Relaxed structures: LaSn on amorphous Al2O3

The learned potential PET-MAD made the oxide and the electrode by melting and quenching. DFT then relaxed the atoms toward forces of 0.1 eV/Å.

A periodic stack of oxide and electrode (Al58La19O87Sn19), relaxed in r2SCAN:
183
Lattice="10.5 0 0 0 10.5 0 0 0 28.3489" pbc="T T T"
Al 2.844 5.758 0.008
O 9.253 2.132 0.199
O 6.808 6.41 0.281
Al 2.023 2.633 0.378
O 1.216 6.255 0.356
Al 8.771 9.784 0.424
O 3.74 2.009 0.515
O 9.353 8.005 0.484
Al 5.2 0.958 0.588
O 9.433 5.454 0.691
Al 5.558 5.386 1.07
O 1.26 0.967 1.224
O 0.65 3.565 1.156
Al 7.932 7.345 1.292
O 2.782 8.932 1.373
O 3.921 5.851 1.481
O 7.324 8.972 1.456
Al 0.417 5.24 1.77
O 8.985 0.23 1.971
Al 9.61 1.934 1.957
O 6.174 0.966 2.068
O 6.281 4.62 2.45
O 8.278 3.023 2.567
Al 7.342 10.175 2.771
Al 1.309 0.553 2.942
O 7.867 6.647 2.909
O 1.588 5.85 2.98
Al 8.138 4.775 3.101
Al 3.301 6.115 3.122
Al 2.67 8.944 3.061
Al 6.824 2.179 3.202
O 9.873 5.055 3.336
O 0.261 1.879 3.448
O 0.853 9.359 3.415
O 2.933 0.148 3.631
O 3.432 7.653 3.839
Al 5.641 4.588 4.143
O 3.81 4.718 4.081
O 6.544 9.097 4.066
O 7.625 0.904 4.151
O 5.563 2.799 4.256
Al 7.033 7.404 4.266
Al 0.579 5.689 4.445
O 5.666 6.342 4.593
O 7.48 4.48 4.757
Al 0.547 2.534 5.118
Al 0.475 8.981 5.097
O 1.249 4.244 5.31
O 0.638 7.187 5.397
Al 2.917 0.269 5.454
O 1.846 1.587 5.687
Al 3.025 4.434 5.655
Al 5.804 9.752 5.652
O 4.657 0.639 5.79
Al 8.249 0.966 5.807
O 7.915 7.406 5.788
O 9.602 9.802 5.837
O 9.425 2.425 5.862
O 2.048 9.246 5.945
Al 5.3 2.296 5.96
Al 4.842 6.851 6.083
Al 8.118 3.659 6.215
O 3.195 6.14 6.316
O 4.85 8.517 6.293
O 7.006 2.294 6.473
O 4.204 3.531 6.561
O 7.259 10.151 6.594
Al 2.024 7.546 6.714
Al 8.429 8.831 6.782
O 5.864 6.083 7.323
Al 7.595 6.419 7.312
O 8.484 4.901 7.385
O 8.279 7.807 8.212
La 4.419 5.196 8.949
Sn 1.511 7.186 9.259
La 9.655 4.889 9.706
Sn 6.037 2.671 10.5
La 8.701 8.093 10.641
Sn 1.113 9.828 10.606
La 9.049 1.354 10.91
Sn 5.207 7.412 11.118
Sn 7.058 5.233 11.54
La 5.129 0.078 12.343
Sn 0.573 3.66 12.303
La 2.23 7.282 12.453
La 4.024 4.202 12.708
Sn 9.726 6.098 13.179
La 1.241 0.761 13.531
Sn 8.154 10.283 13.716
La 7.758 3.194 14.121
La 6.403 7.32 14.24
Sn 4.153 2.167 15.102
Sn 3.426 9.237 15.121
Sn 3.41 6.173 15.35
La 10.281 8.322 15.513
La 0.987 4.138 15.616
Sn 9.718 1.232 16.072
La 6.421 0.197 16.713
Sn 7.447 5.327 16.681
Sn 5.251 7.571 17.312
La 2.513 0.928 17.542
Sn 9.992 5.875 17.813
La 4.605 4.342 17.893
La 2.052 7.59 18.439
Sn 10.17 10.119 18.463
La 8.535 2.996 18.808
Sn 1.149 3.448 19.239
La 8.004 7.922 19.383
Sn 4.779 9.445 19.658
Sn 5.592 1.724 19.751
O 4.848 5.107 20.396
O 2.031 6.554 20.554
O 8.063 4.25 20.905
La 2.622 1.153 21.012
Al 6.479 5.05 21.152
O 9.537 7.303 21.209
Al 3.517 5.841 21.274
O 6.88 6.771 21.28
Al 0.608 6.666 21.666
Al 9.591 3.819 21.754
Al 5.698 8.152 22.026
O 7.473 9.095 21.971
Al 5.457 2.656 22.321
O 4.227 7.132 22.353
Al 8.233 7.509 22.425
O 0.179 5.042 22.497
O 2.826 5.112 22.75
O 5.99 4.41 22.844
O 3.803 2.261 22.858
O 1.344 7.526 23.033
O 9.299 2.767 23.088
Al 6.985 10.363 23.116
O 5.378 9.544 23.222
O 6.419 1.632 23.447
Al 2.935 6.766 23.649
Al 1.449 4.618 23.721
O 6.805 7.204 23.675
O 9.225 7.261 23.875
Al 5.975 5.712 24.11
O 8.387 0.041 24.186
Al 8.787 1.777 24.363
Al 3.224 2.116 24.49
O 1.706 3.044 24.582
Al 0.321 7.26 24.631
O 3.082 0.326 24.733
O 4.377 5.97 24.802
Al 4.61 9.636 24.766
O 1.595 5.982 24.876
O 3.195 8.294 24.86
O 0.412 9.051 25.127
Al 6.039 1.882 25.229
Al 8.129 7.225 25.277
O 10.134 1.244 25.418
Al 2.033 9.566 25.407
O 5.716 0.246 25.609
O 4.483 2.724 25.635
O 7.662 2.279 25.703
O 7.042 5.781 25.651
Al 9.437 9.987 25.727
Al 0.632 2.583 25.97
Al 4.205 7.213 25.954
O 5.386 8.432 26.007
O 7.979 8.818 26.099
O 9.76 6.833 26.236
O 10.429 3.961 26.648
Al 6.452 9.644 26.827
O 1.579 1.76 27.203
O 2.309 9.644 27.161
Al 6.909 5.197 27.269
Al 7.709 2.066 27.548
Al 4.413 3.139 27.489
O 3.555 7.177 27.548
O 10.073 10.082 27.517
O 7.584 0.22 27.737
O 7.87 3.891 27.723
O 5.913 2.104 27.762
O 5.289 4.683 27.796
O 2.842 4.069 27.858
Al 10.184 6.742 27.921
Al 1.117 0.215 27.966
Al 9.609 3.849 28.149
Al 3.545 8.891 28.228
O 5.037 9.853 28.174

A periodic stack of oxide and electrode (Al58La19O87Sn19), relaxed in r2SCAN:
183
Lattice="10.5 0 0 0 10.5 0 0 0 27.3339" pbc="T T T"
O 9.578 1.228 0.217
O 2.35 2.398 0.37
O 6.96 2.873 0.582
O 2.038 10.4 0.564
Al 2.021 8.419 0.819
O 6.216 7.687 0.865
Al 0.144 10.405 0.948
Al 7.991 1.497 1.031
O 0.116 3.666 1.121
O 3.834 8.509 1.055
O 4.993 4.1 1.413
Al 1.279 5.136 1.376
Al 6.839 4.572 1.477
O 2.091 6.78 1.624
Al 2.258 1.333 1.724
O 0.485 8.779 1.791
O 10.339 5.737 2.335
Al 7.363 7.622 2.342
O 0.691 0.985 2.38
O 8.38 1.092 2.648
Al 9.688 4.093 2.552
O 7.969 4.026 2.732
Al 4.542 8.459 2.676
Al 3.943 3.734 2.785
O 2.421 4.634 2.791
O 6.635 5.974 2.76
Al 10.302 7.46 2.787
O 3.525 1.934 2.905
Al 2.486 6.359 3.265
O 6.203 8.772 3.256
Al 9.866 1.274 3.52
O 8.734 7.75 3.588
O 3.663 9.705 3.678
O 4.03 7.039 3.779
O 10.029 3.046 3.985
O 1.149 7.129 4.113
Al 4.148 0.862 4.154
Al 7.239 5.012 4.176
O 4.709 4.123 4.303
O 10.078 0.181 4.792
O 5.847 0.777 4.774
Al 6.345 9.537 4.854
O 8.928 5.448 4.985
O 7.356 3.509 5.295
Al 5.011 6.878 5.311
Al 8.438 7.225 5.277
Al 9.166 3.735 5.385
O 6.728 6.462 5.367
Al 3.316 9.31 5.506
O 3.289 0.587 5.708
O 4.976 8.64 5.712
O 7.733 9.081 5.814
Al 6.517 2.087 5.936
Al 4.106 4.092 5.942
Al 0.965 7.2 5.875
Al 9.453 9.701 5.993
O 9.891 7.937 6.075
O 2.538 3.336 6.404
O 2.145 8.417 6.4
O 4.372 5.744 6.533
O 4.922 2.606 6.608
O 1.232 5.71 6.733
O 9.99 3.191 6.839
O 7.742 1.335 6.91
Al 3.298 1.805 6.996
Al 1.086 4.019 7.338
O 9.855 10.475 7.53
Al 9.312 1.724 7.87
La 6.358 5.965 8.349
O 2.461 1.211 8.37
La 7.334 9.974 8.52
La 2.669 6.283 8.775
La 1.258 9.693 8.862
Sn 4.637 8.712 9.485
Sn 6.756 2.675 9.864
Sn 9.011 7.612 9.928
La 9.469 4.415 9.991
La 2.111 2.524 10.293
Sn 4.73 4.607 10.764
La 9.051 0.989 11.446
Sn 3.103 7.816 11.761
La 4.892 0.706 11.906
La 6.403 7.309 12.141
Sn 1.454 10.124 12.154
La 10.482 7.113 12.93
Sn 10.457 3.755 12.96
La 3.22 4.816 13.499
Sn 2.368 1.752 13.802
Sn 7.23 10.284 13.968
La 7.622 3.563 14.647
La 4 8.964 14.96
Sn 7.872 7.589 15.088
La 10.453 10.118 15.257
Sn 5.131 1.61 15.365
Sn 5.433 6.045 15.359
Sn 1.597 6.877 15.79
La 0.86 3.541 16.301
Sn 8.815 1.552 17.048
Sn 2.908 1.055 17.221
Sn 9.562 7.458 17.379
Sn 8.391 4.504 17.78
La 5.131 3.62 18.048
Sn 4.97 7.027 18.01
La 6.911 9.685 18.134
Sn 2.442 5.655 18.359
La 1.93 8.858 18.459
Al 9.588 2.334 19.462
Al 3.197 0.921 20.049
O 7.137 0.651 20.113
O 4.753 2.279 20.094
O 7.73 8.675 20.316
O 0.055 3.468 20.409
La 10.195 5.755 20.357
O 1.899 10.163 20.447
O 9.788 0.906 20.555
Al 5.78 1.15 21.024
Al 8.425 10.241 20.978
O 4.505 10.377 20.976
O 2.533 2.203 21.209
O 4.171 4.745 21.375
Al 0.514 10.47 21.423
O 5.277 7.6 21.491
Al 7.101 7.578 21.475
Al 4.103 3.004 21.699
Al 1.238 3.282 21.652
O 7.05 5.75 21.743
O 9.86 9.174 21.764
Al 5.292 5.886 21.939
O 1.621 4.957 22.105
Al 4.434 9.029 22.093
O 5.408 2.018 22.526
O 8.018 0.135 22.682
O 7.936 3.048 22.832
O 9.587 5.455 22.875
Al 7.981 4.75 22.992
O 0.871 0.394 23.144
O 7.673 7.952 23.091
O 2.993 8.996 23.127
O 0.491 3.055 23.225
Al 3.104 5.045 23.158
O 3.588 3.384 23.441
Al 8.998 9.148 23.392
O 4.715 5.871 23.63
O 5.393 9.357 23.56
Al 7.765 1.58 23.708
Al 0.406 4.758 23.828
Al 1.506 9.444 23.958
Al 0.292 1.695 24.243
Al 4.898 2.457 24.297
O 0.04 8.524 24.251
O 1.943 5.585 24.464
Al 6.682 8.53 24.494
O 7.324 5.061 24.631
Al 3.976 9.846 24.595
O 9.188 1.271 24.799
O 3.902 1.112 24.895
O 6.419 1.52 24.909
O 8.093 9.437 25.033
Al 5.581 5.583 25.226
O 2.367 9.869 25.413
O 10.131 4.231 25.52
O 1.258 1.946 25.653
O 5.107 3.825 25.699
O 6.409 7.245 25.71
Al 8.622 5.113 25.876
Al 10.396 8.022 25.958
O 5.083 9.422 26.011
Al 2.421 6.117 26.083
O 9.15 6.816 26.099
Al 8.829 0.15 26.199
O 4.136 6.482 26.249
Al 5.843 0.527 26.314
Al 2.686 1.028 26.372
O 1.508 7.578 26.576
O 10.096 9.522 26.768
Al 0.879 3.262 26.857
Al 4.962 7.902 27.012
O 1.814 4.832 27.062
O 7.313 0.273 27.218
O 4.65 1.397 27.267
Al 5.262 3.042 27.315
O 7.528 5.327 27.324
Al 7.74 7.172 27.268

A periodic stack of oxide and electrode (Al58La19O87Sn19), relaxed in r2SCAN:
183
Lattice="10.5 0 0 0 10.5 0 0 0 28.0294" pbc="T T T"
O 8.486 8.447 0.116
O 6.414 0.189 0.294
O 0.875 1.17 0.467
O 8.514 2.242 0.629
O 5.874 7.576 0.576
Al 6.651 6.027 0.76
Al 6.857 9.004 0.766
Al 9.581 7.264 0.893
Al 2.542 1.351 1.168
Al 3.637 6.242 1.267
Al 10.075 1.962 1.429
O 5.133 5.126 1.365
Al 2.057 8.848 1.518
Al 7.362 1.097 1.685
O 8.145 6.459 1.785
O 0.596 7.812 1.786
O 3.217 2.793 1.907
O 6.154 2.283 2.173
Al 4.912 3.465 2.241
O 2.382 5.386 2.286
O 3.361 7.826 2.254
O 2.309 10.454 2.312
O 7.184 9.722 2.379
O 9.108 0.951 2.544
O 0.455 3.081 2.501
Al 1.221 6.531 2.994
Al 2.343 3.66 3.222
O 10.229 5.693 3.239
Al 8.543 6.082 3.444
O 4.214 4.07 3.777
Al 10.16 3.915 3.926
Al 7.162 9.089 4.001
Al 2.13 0.287 4.053
Al 3.693 8.037 4.062
Al 9.448 0.818 4.226
O 8.349 4.514 4.274
O 8.259 7.615 4.309
O 5.58 8.328 4.286
O 2.624 1.927 4.383
O 1.774 7.509 4.36
O 1.337 4.313 4.606
O 0.461 10.402 4.659
O 3.322 9.687 4.775
O 7.877 0.133 4.913
O 9.896 2.377 4.91
O 4.011 6.65 5.22
Al 4.511 4.941 5.251
O 5.484 2.075 5.691
Al 3.763 2.176 5.719
O 6.139 5.479 5.741
Al 5.589 7.365 5.837
Al 7.683 4.541 6.016
Al 6.976 1.295 6.061
Al 8.615 7.386 6.083
Al 1.3 7.496 6.07
O 3.457 3.893 6.304
Al 1.731 4.413 6.32
O 10.119 8.233 6.324
Al 0.319 9.868 6.399
O 7.978 2.766 6.499
O 8.883 5.742 6.562
O 7.091 8.082 6.558
Al 3.445 9.781 6.604
Al 9.755 2.385 6.728
O 1.853 9.051 6.823
O 1.415 6.019 6.922
O 3.334 1.004 7.017
O 4.73 8.632 6.98
O 10.221 0.746 7.215
O 0.595 3.425 7.234
O 6.638 0.374 7.542
Al 6.276 9.119 7.859
La 5.302 2.079 8.776
La 10.322 5.461 8.801
La 1.413 1.651 9.125
Sn 6.979 4.749 9.241
Sn 8.854 2.587 9.98
La 8.197 9.816 10
La 4.818 7.157 10.075
Sn 2.756 4.541 10.33
Sn 3.985 10.257 10.483
Sn 1.172 9.352 10.894
Sn 8.118 6.792 11.003
Sn 0.245 3.659 11.812
Sn 6.18 0.56 12.322
La 7.024 3.977 12.452
La 3.133 2.278 12.67
La 0.603 6.787 12.678
La 9.716 0.689 12.815
Sn 3.963 5.821 12.875
La 6.802 7.65 13.807
La 3.347 9.255 13.933
Sn 9.532 8.836 15.12
Sn 1.249 0.709 15.327
La 6.502 0.837 15.435
La 0.311 3.887 15.57
Sn 7.391 4.477 15.662
Sn 3.705 2.262 15.831
Sn 1.35 7.128 15.9
La 4.076 5.459 16.01
Sn 5.171 8.465 16.603
La 8.001 7.32 17.634
La 9.566 1.165 17.833
Sn 0.358 8.741 18.098
Sn 8.907 4.351 18.193
La 3.093 10.355 18.213
La 5.897 3.112 18.347
Sn 2.476 3.164 18.33
Sn 6.472 10.258 18.523
La 1.059 5.939 19.248
O 9.128 1.139 20.137
O 6.574 3.146 20.715
Al 8.348 10.037 20.67
Al 8.025 2.185 21.008
O 9.753 6.343 21.043
O 2.442 9.734 20.961
O 10.051 9.44 21.115
O 2.81 6.574 21.197
O 6.792 5.955 21.255
O 4.54 1.346 21.361
O 5.059 8.685 21.415
Al 8.38 5.244 21.461
Al 3.271 8.28 21.547
O 1.152 1.761 21.569
Al 0.927 10.408 21.561
O 7.262 0.646 21.685
O 7.912 8.479 21.707
Al 2.916 1.918 21.795
Al 5.229 2.972 21.764
O 9.076 3.481 21.763
O 3.533 3.649 21.768
Al 6.414 7.546 21.8
Al 9.609 7.903 21.849
Al 5.598 10.448 21.796
Al 2.81 5.198 22.31
Al 0.212 3.097 22.399
O 1.039 4.741 22.63
O 8.603 5.736 23.286
O 0.171 7.59 23.304
O 3.034 8.147 23.319
O 0.88 10.152 23.314
O 2.981 1.45 23.538
O 5.517 2.873 23.49
O 5.328 10.434 23.549
Al 10.384 5.863 23.593
O 6.049 7.4 23.586
O 3.857 5.497 23.789
O 0.338 2.494 24.05
Al 4.32 7.21 24.159
Al 1.46 8.608 24.196
Al 4.609 1.486 24.345
Al 1.503 0.928 24.382
Al 7.32 6.37 24.427
Al 4.985 4.216 24.582
O 6.27 5.197 25.098
Al 5.648 9.579 25.107
O 0.112 5.253 25.239
O 3.984 3.024 25.414
O 2.068 9.867 25.444
Al 0.318 3.385 25.635
O 1.767 7.332 25.567
O 4.449 8.242 25.62
O 8.476 6.95 25.688
O 7.213 9.31 25.677
O 4.96 0.541 25.837
O 1.381 1.699 26.059
Al 8.656 8.717 26.348
O 9.233 3.623 26.408
O 10.096 9.687 26.378
Al 9.11 5.481 26.548
Al 2.802 2.72 26.631
Al 2.903 8.297 26.572
O 1.722 4.127 26.708
Al 1.417 5.951 26.704
Al 1.032 10.487 26.93
O 6.261 2.707 27.061
Al 5.393 1.277 27.358
Al 7.8 3.294 27.436
O 7.675 5.087 27.677
O 10.336 6.233 27.655
O 2.852 6.685 27.723
O 3.6 1.591 27.781
O 2.206 9.352 27.877

A periodic stack of oxide and electrode (Al58La19O87Sn19), relaxed in r2SCAN:
183
Lattice="10.5 0 0 0 10.5 0 0 0 27.0437" pbc="T T T"
O 8.077 0.208 0.092
O 8.963 5.276 0.199
Al 4.43 1.862 0.264
Al 4.923 4.902 0.543
Al 7.539 6.311 0.646
O 7.947 2.721 1.088
O 3.103 5.171 1.101
O 5.79 6.269 1.21
O 3.656 8.171 1.159
O 4.536 0.435 1.287
O 5.2 3.215 1.262
Al 2.087 7.262 1.379
Al 2.931 9.88 1.365
Al 0.827 1.824 1.451
O 0.627 6.103 1.491
O 6.593 8.782 1.598
Al 8.371 0.793 1.813
O 1.548 3.273 2.035
O 1.383 8.871 2.003
O 2.151 0.848 2.128
Al 5.129 7.785 2.127
O 8.348 6.745 2.225
Al 6.691 2.969 2.313
O 8.989 9.599 2.345
O 9.903 1.512 2.425
O 6.792 1.169 2.713
Al 2.092 4.867 2.692
Al 9.97 6.128 2.837
Al 5.196 0.373 2.874
Al 7.795 8.374 2.924
Al 0.042 9.148 3.14
O 2.621 6.612 3.167
Al 2.671 2.22 3.287
O 4.724 9.238 3.292
O 3.24 3.888 3.72
O 6.011 7.151 3.696
O 7.158 3.989 3.762
O 4.208 1.413 3.89
O 0.438 5.009 3.891
O 9.955 7.606 3.901
Al 10.219 1.39 4.135
O 7.329 9.221 4.446
O 1.345 1.959 4.494
Al 6.604 5.66 4.539
O 10.423 10.185 4.592
O 8.582 1.598 4.718
Al 5.547 8.67 4.79
Al 2.837 6.99 4.881
Al 7.605 2.994 5.271
Al 7.21 0.336 5.407
Al 3.86 4.217 5.37
O 5.394 4.946 5.512
O 7.934 6.298 5.52
Al 0.896 4.844 5.636
Al 9.412 7.207 5.568
Al 4.545 1.234 5.687
O 6.282 1.938 5.739
O 2.587 5.436 5.721
O 1.696 8.043 5.709
O 4.147 7.972 5.655
O 5.529 10.189 5.776
O 2.972 0.32 6.195
Al 1.894 1.823 6.218
O 3.541 2.688 6.205
Al 9.851 10.159 6.316
O 10.493 6.101 6.472
Al 2.955 9.098 6.493
O 0.914 3.381 6.615
O 8.622 3.469 6.629
O 9.871 8.474 6.737
O 8.227 0.08 6.815
O 0.345 0.997 6.973
Al 0.871 7.577 7.362
Al 10.017 2.644 7.5
O 2.212 8.694 8.054
La 8.288 5.339 8.152
La 7.229 0.705 8.855
La 0.932 10.387 9.682
Sn 5.66 5.293 9.941
Sn 0.168 6.891 9.941
Sn 9.735 2.889 10.13
Sn 4.375 0.527 10.221
La 3.413 7.742 10.226
La 2.824 3.5 10.272
Sn 8.148 8.362 10.287
Sn 8.757 0.381 11.822
La 6.478 2.697 11.915
La 8.606 5.499 12.202
Sn 1.528 5.582 12.299
Sn 2.801 10.189 12.508
Sn 5.391 6.093 12.716
La 10.478 8.458 12.943
La 6.13 9.168 12.858
La 0.705 2.268 13.298
Sn 3.845 3.679 13.45
Sn 8.612 3.499 14.726
La 3.031 7.186 14.659
Sn 8.209 7.53 15.183
La 8.152 0.436 15.285
La 4.26 1.042 15.313
Sn 1.353 9.989 15.52
Sn 2.18 3.837 15.74
La 5.914 4.959 15.82
Sn 5.738 8.74 16.292
La 10.127 5.583 17.033
Sn 9.768 9.086 17.298
Sn 8.05 3.016 17.625
Sn 2.981 5.801 17.737
La 0.875 1.635 17.818
Sn 4.136 3.064 17.865
La 3.104 8.779 18.166
O 9.831 6.132 19.442
La 7.4 0.01 19.59
O 2.471 0.222 19.591
Al 4.138 0.988 19.585
Al 9.95 7.873 19.625
La 5.774 5.264 19.878
O 10.413 0.774 20.007
O 8.545 8.401 20.52
O 0.941 8.464 20.598
Al 1.193 10.273 20.696
O 10.396 3.661 20.845
Al 9.335 5.132 20.753
Al 9.698 2.051 20.942
O 7.721 4.566 20.943
O 7.973 1.927 21.184
O 5.524 3.277 21.254
O 6.111 7.335 21.478
O 2.654 3.002 21.733
O 1.393 5.814 21.715
Al 1.343 4.054 21.805
Al 1.838 7.48 21.805
O 4.195 5.448 21.898
Al 7.523 8.271 21.948
O 3.477 8.159 22.023
Al 7.071 3.305 22.087
Al 4.136 3.723 22.179
O 7.373 9.989 22.15
O 9.39 6.022 22.316
O 1.678 10.315 22.435
O 9.937 1.339 22.521
Al 4.772 6.936 22.517
Al 8.186 0.818 22.928
Al 3.281 9.685 22.973
Al 0.357 5.973 23.354
O 6.95 1.983 23.471
O 0.661 4.214 23.459
O 1.222 7.513 23.543
O 7.113 4.654 23.617
Al 0.389 0.44 23.693
O 4.357 0.384 23.673
Al 8.327 5.932 23.719
O 7.697 7.613 23.66
O 4.717 3.41 23.848
Al 5.345 1.784 24.13
O 5.298 6.586 24.268
O 9.087 0.259 24.456
O 1.099 1.849 24.621
O 3.359 8.809 24.555
Al 5.565 4.774 24.755
Al 0.257 3.367 24.913
O 9.773 5.958 24.85
Al 6.492 7.724 24.946
O 0.992 9.916 25.031
Al 1.721 8.314 25.086
Al 4.339 10.091 25.421
O 9.154 2.839 25.62
O 5.872 9.221 25.686
O 5.17 1.293 25.827
Al 1.703 0.875 25.985
Al 9.198 1.031 26.004
O 4.15 4.681 25.987
O 0.984 4.401 26.186
O 6.614 4.663 26.342
O 7.54 7.582 26.43
O 1.364 7.266 26.482
Al 0.071 5.931 26.611
O 2.942 10.273 26.606
Al 8.139 3.786 26.74
Al 2.62 4.14 26.739
O 2.776 2.354 26.777
O 0.235 1.133 26.993
Al 7.078 9.241 27.02

A periodic stack of oxide and electrode (Al58La19O87Sn19), relaxed in r2SCAN:
183
Lattice="10.5 0 0 0 10.5 0 0 0 26.3802" pbc="T T T"
O 7.798 8.044 0.228
Al 10.088 2.961 0.513
O 2.104 5.496 0.568
Al 0.464 5.971 0.73
O 7.158 5.291 0.813
O 4.482 1.424 1.204
O 1.38 2.84 1.169
O 4.337 4.26 1.277
O 9.295 1.54 1.36
O 10.031 4.573 1.414
O 6.773 2.823 1.473
O 2.709 9.238 1.461
Al 5.101 10.112 1.507
O 6.901 10.377 1.527
Al 10.19 10.492 1.645
O 0.468 7.332 1.932
Al 7.471 8.669 1.874
Al 7.635 1.386 1.965
Al 2.98 5.14 2.021
O 5.679 8.32 2.006
Al 5.097 2.832 2.061
O 1.11 0.658 2.368
Al 2.008 7.994 2.467
O 9.186 9.252 2.461
Al 7.165 5.538 2.571
O 3.245 6.783 2.692
O 7.978 7.108 2.776
Al 1.542 2.472 2.922
Al 2.617 0.006 3.121
Al 9.764 4.369 3.165
Al 4.888 7.275 3.179
Al 9.645 7.531 3.221
O 4.426 10.328 3.175
O 2.313 4.231 3.402
O 8.043 4.249 3.422
O 5.641 5.704 3.418
O 7.52 1.444 3.692
O 0.019 2.906 3.777
O 5.466 3.07 3.771
O 10.188 5.861 3.858
O 1.736 9.077 3.868
O 2.545 1.554 4.056
Al 7.248 3.098 4.552
O 4.798 8.192 4.67
Al 5.087 9.939 4.776
Al 4.944 4.361 4.883
O 9.828 0.24 5.046
O 10.009 7.957 4.957
Al 8.048 0.606 5.178
Al 2.427 4.708 5.23
Al 0.494 9.371 5.175
Al 10.232 2.002 5.29
O 3.884 5.758 5.35
Al 10.217 6.263 5.607
O 6.656 10.152 5.568
O 3.748 0.052 5.727
O 8.523 2.337 5.674
O 3.541 3.397 5.706
O 6.456 4.232 5.795
Al 2.88 1.741 5.877
O 1.124 5.356 6.144
Al 4.644 7.159 6.105
O 1.099 2.064 6.345
O 8.904 5.433 6.351
O 6.289 7.004 6.602
O 1.366 9.566 6.632
Al 7.227 5.546 6.81
Al 3.058 9.562 7.089
O 3.706 7.96 7.315
La 6.581 9.219 8.249
La 0.582 0.497 8.431
La 10.107 4.371 8.356
Sn 3.84 0.982 8.634
Sn 9.713 7.929 8.734
Sn 8.153 1.895 9.035
La 5.399 3.519 9.211
Sn 7.564 6.006 9.478
La 2.399 6.606 9.58
Sn 2.166 2.923 10.335
Sn 5.258 6.745 11.003
Sn 0.833 9.112 11.068
Sn 6.878 0.65 11.264
Sn 0.082 4.838 11.603
La 3.767 10.334 11.642
La 8.33 8.106 11.845
La 10.046 1.614 11.923
La 7.15 4.041 11.963
Sn 1.651 6.931 12.927
La 2.654 3.314 13.97
La 4.85 7.388 14.212
La 6.94 1.05 14.503
La 9.273 5.37 14.516
La 0.612 9.503 14.631
Sn 3.759 0.091 15.022
Sn 10.181 2.21 15.147
Sn 5.835 4.193 15.094
Sn 7.976 8.452 15.069
Sn 3.57 5.387 16.468
Sn 8.113 3.19 16.941
Sn 9.903 7.436 16.997
Sn 5.816 9.601 16.976
Sn 1.695 1.091 17.131
La 6.897 6.24 17.58
La 2.637 8.263 17.632
La 0.603 4.367 17.717
La 4.63 2.514 17.827
La 9.012 10.466 17.872
O 2.923 3.432 19.48
O 3.863 8.088 19.562
Al 8.49 4.08 19.729
Al 5.436 9.014 19.67
O 6.791 4.663 19.756
Al 1.817 2.051 19.934
O 1.404 6.202 19.853
O 6.446 7.36 20.041
O 7.133 9.873 19.973
Al 2.607 4.983 20.236
O 9.54 8.041 20.226
O 8.331 2.307 20.309
O 0.405 3.132 20.317
O 0.615 0.66 20.526
Al 7.905 8.341 20.539
Al 5.887 5.762 20.703
Al 10.475 6.723 20.809
Al 7.285 0.942 20.874
O 4.13 5.647 20.944
O 9.51 5.168 20.994
Al 9.827 1.723 21.135
O 5.725 1.442 21.338
Al 3.548 8.034 21.266
O 2.766 1.46 21.52
O 4.919 9.177 21.533
O 2.128 8.988 21.615
O 8.746 0.347 21.777
Al 1.618 0.125 21.854
Al 0.231 4.159 21.941
O 1.979 4.575 21.93
Al 4.33 1.857 22.272
O 7.731 8.258 22.285
O 6.317 5.635 22.453
O 10.249 2.563 22.642
O 4.614 3.579 22.723
Al 3.466 5.119 22.687
O 0.338 7.106 22.655
O 3.178 7.099 22.765
Al 6.796 7.158 23.248
Al 1.636 8.252 23.207
Al 8.569 9.73 23.17
Al 5.331 9.76 23.165
O 7.627 2.931 23.418
Al 6.228 4.05 23.369
O 0.946 10.115 23.441
O 10.007 4.819 23.633
O 6.915 10.343 23.592
O 4.434 0.74 23.725
O 5.405 8.075 23.876
Al 9.668 6.545 24.001
Al 9.448 3.197 24.108
O 9.337 8.505 24.196
Al 7.444 1.356 24.299
O 9.087 0.715 24.407
O 3.498 5.395 24.418
O 7.767 6.428 24.509
Al 3.974 7.15 24.573
Al 0.301 0.441 24.924
O 2.577 8.309 24.879
O 5.937 4.322 25.103
O 0.407 2.379 25.283
O 3.617 2.845 25.495
Al 4.686 1.303 25.614
O 6.38 1.835 25.558
O 2.028 0.55 25.708
O 10.225 6.775 25.745
O 8.722 3.368 25.77
Al 4.279 4.649 25.824
Al 9.394 8.369 25.916
Al 2.068 2.284 26.038
O 5.001 6.565 25.972
Al 6.799 6.604 26.059
Al 2.869 9.561 26.112
O 4.581 10.006 26.11
Al 7.057 3.606 26.295
O 10.327 9.809 26.374
